Relaxed surfaces of RhSm2Ca5 (R-3m)

Miller indices refer to the conventional cell with roughly a = 4.0 Å, c = 66.2 Å. A slab's termination, or an adsorbate's site, needn't be the most stable one. Unless it was free, the lattice is the bulk crystal's, which may come from another functional.

A (0001) slab (5 Ca, 1 Rh and 2 Sm atoms), relaxed in r2SCAN with the first 3 atoms held:
8
Lattice="3.977 0 0 -1.9885 3.4442 0 0 0 34.7535" pbc="T T F"
Ca 0 0 14.176
Ca 1.989 1.148 17.386
Ca 0 2.296 20.6
Sm 0 0 7.771
Rh 1.989 1.148 9.235
Sm 0 2.296 10.832
Ca 0 0 23.819
Ca 1.989 1.148 26.95

A (01-18) slab (20 Ca, 4 Rh and 8 Sm atoms), relaxed in r2SCAN:
32
Lattice="3.977 0 0 0 24.4172 0 0 0 25.9895" pbc="T T F"
Sm 0 22.363 7.793
Ca 1.989 1.386 8.031
Rh 1.989 20.589 8.069
Ca 0 4.819 8.201
Ca 1.989 8.262 8.342
Ca 0 11.699 8.483
Ca 1.989 15.139 8.614
Sm 0 18.73 8.753
Sm 1.989 21.152 10.803
Ca 0 0.184 11.12
Ca 1.989 3.59 11.272
Ca 0 7.016 11.419
Rh 0 19.292 11.424
Ca 1.989 10.441 11.562
Ca 0 13.86 11.698
Sm 1.989 17.393 11.83
Sm 0 19.781 14.159
Ca 1.989 23.315 14.292
Ca 0 2.317 14.427
Ca 1.989 5.741 14.57
Rh 1.989 17.883 14.566
Ca 0 9.167 14.717
Ca 1.989 12.574 14.869
Sm 0 16.023 15.186
Sm 1.989 18.445 17.237
Ca 0 22.036 17.375
Ca 1.989 1.058 17.506
Ca 0 4.495 17.647
Ca 1.989 7.938 17.788
Rh 0 16.585 17.92
Ca 0 11.371 17.958
Sm 1.989 14.812 18.196
